Relaxed crystal structures

RuCuAl3 (P3m1), relaxed in r2SCAN:
{"group": "P3m1", "cell": {"a": 4.151, "c": 5.065}, "sites": [["Al", "1a", 0, 0, 0], ["Al", "1b", "1/3", "2/3", 0.5991], ["Al", "1c", "2/3", "1/3", 0.3119], ["Ru", "1b", "1/3", "2/3", 0.1004], ["Cu", "1c", "2/3", "1/3", 0.8088]]}

FeCu3Al6 (P-3m1), relaxed in r2SCAN:
{"group": "P-3m1", "cell": {"a": 8.196, "c": 4.929}, "sites": [["Al", "1a", 0, 0, 0], ["Al", "3e", 0.5, 0, 0], ["Al", "2d", "1/3", "2/3", 0.3606], ["Al", "6i", 0.1718, 0.8282, 0.6503], ["Fe", "2d", "1/3", "2/3", 0.863], ["Cu", "6i", 0.1651, 0.8349, 0.152]]}

CoCu3Al6 (P-3m1), relaxed in r2SCAN:
{"group": "P-3m1", "cell": {"a": 8.171, "c": 4.898}, "sites": [["Al", "1a", 0, 0, 0], ["Al", "3e", 0.5, 0, 0], ["Al", "2d", "1/3", "2/3", 0.3621], ["Al", "6i", 0.1722, 0.8278, 0.6508], ["Co", "2d", "1/3", "2/3", 0.8653], ["Cu", "6i", 0.1657, 0.8343, 0.1529]]}

RuCu2Al4 (R-3m), relaxed in PBEsol:
{"group": "R-3m", "cell": {"a": 4.154, "c": 19.875}, "sites": [["Ru", "3a", 0, 0, 0], ["Al", "6c", 0, 0, 0.129], ["Cu", "6c", 0, 0, 0.2515], ["Al", "6c", 0, 0, 0.377]]}

CoCu2Al7 (I4/mmm), relaxed in r2SCAN:
{"group": "I4/mmm", "cell": {"a": 8.433, "c": 8.353}, "sites": [["Co", "4e", 0, 0, 0.3469], ["Cu", "8i", 0.3488, 0, 0], ["Al", "4d", 0, 0.5, 0.25], ["Al", "8j", 0.2585, 0.5, 0], ["Al", "16m", 0.1578, 0.1578, 0.1687]]}

CoCuAl3 (P3m1), relaxed in r2SCAN:
{"group": "P3m1", "cell": {"a": 8.095, "c": 4.896}, "sites": [["Al", "1a", 0, 0, 0.045], ["Al", "3d", 0.4928, 0.5072, 0.0453], ["Co", "3d", 0.1645, 0.8355, 0.1656], ["Cu", "1c", "2/3", "1/3", 0.1611], ["Cu", "3d", 0.8316, 0.1684, 0.8754], ["Co", "1b", "1/3", "2/3", 0.8725], ["Al", "3d", 0.175, 0.825, 0.6662], ["Al", "1c", "2/3", "1/3", 0.6593], ["Al", "3d", 0.8417, 0.1583, 0.3732], ["Al", "1b", "1/3", "2/3", 0.3691]]}

RhCuAl3 (P3m1), relaxed in r2SCAN:
{"group": "P3m1", "cell": {"a": 8.305, "c": 5.028}, "sites": [["Al", "1a", 0, 0, 0.035], ["Al", "3d", 0.4978, 0.5022, 0.0348], ["Rh", "3d", 0.1633, 0.8367, 0.1662], ["Cu", "1c", "2/3", "1/3", 0.1619], ["Cu", "3d", 0.8298, 0.1702, 0.8701], ["Rh", "1b", "1/3", "2/3", 0.8573], ["Al", "3d", 0.1712, 0.8288, 0.6613], ["Al", "1c", "2/3", "1/3", 0.6612], ["Al", "3d", 0.8368, 0.1632, 0.3738], ["Al", "1b", "1/3", "2/3", 0.3653]]}

Co3CuAl4Si2 (P-3m1), relaxed in r2SCAN:
{"group": "P-3m1", "cell": {"a": 7.776, "c": 4.933}, "sites": [["Si", "1a", 0, 0, 0], ["Si", "3e", 0.5, 0, 0], ["Al", "2d", "1/3", "2/3", 0.3458], ["Al", "6i", 0.1622, 0.8378, 0.6442], ["Cu", "2d", "1/3", "2/3", 0.8443], ["Co", "6i", 0.1682, 0.8318, 0.1373]]}

CoCuAl3 (C2/m), relaxed in r2SCAN:
{"group": "C2/m", "cell": {"a": 12.022, "b": 4.038, "c": 7.032, "beta": 125.34}, "sites": [["Co", "4i", 0.3247, 0, 0.9893], ["Cu", "4i", 0.179, 0, 0.5139], ["Al", "4i", 0.2416, 0, 0.2276], ["Al", "4i", 0.5683, 0, 0.2255], ["Al", "4i", 0.0789, 0, 0.7553]]}

Co3Cu2Al9 (P63/mmc), relaxed in r2SCAN:
{"group": "P6_3/mmc", "cell": {"a": 7.651, "c": 7.491}, "sites": [["Cu", "2a", 0, 0, 0], ["Cu", "2d", "1/3", "2/3", 0.75], ["Co", "6h", 0.1306, 0.2612, 0.25], ["Al", "6h", 0.4638, 0.9276, 0.25], ["Al", "12k", 0.1855, 0.371, 0.9369]]}

CoCuAl3 (P-3m1), relaxed in r2SCAN:
{"group": "P-3m1", "cell": {"a": 4.028, "c": 9.875}, "sites": [["Al", "2c", 0, 0, 0.2782], ["Co", "2d", "1/3", "2/3", 0.3193], ["Cu", "2d", "1/3", "2/3", 0.8239], ["Al", "2d", "1/3", "2/3", 0.5676], ["Al", "2d", "1/3", "2/3", 0.0782]]}

CoCuAl3 (P4/nmm), relaxed in r2SCAN:
{"group": "P4/nmm", "origin": 1, "cell": {"a": 4.039, "c": 8.553}, "sites": [["Al", "2a", 0, 0, 0], ["Al", "4f", 0, 0, 0.3354], ["Cu", "2c", 0, 0.5, 0.1682], ["Co", "2c", 0, 0.5, 0.4909]]}
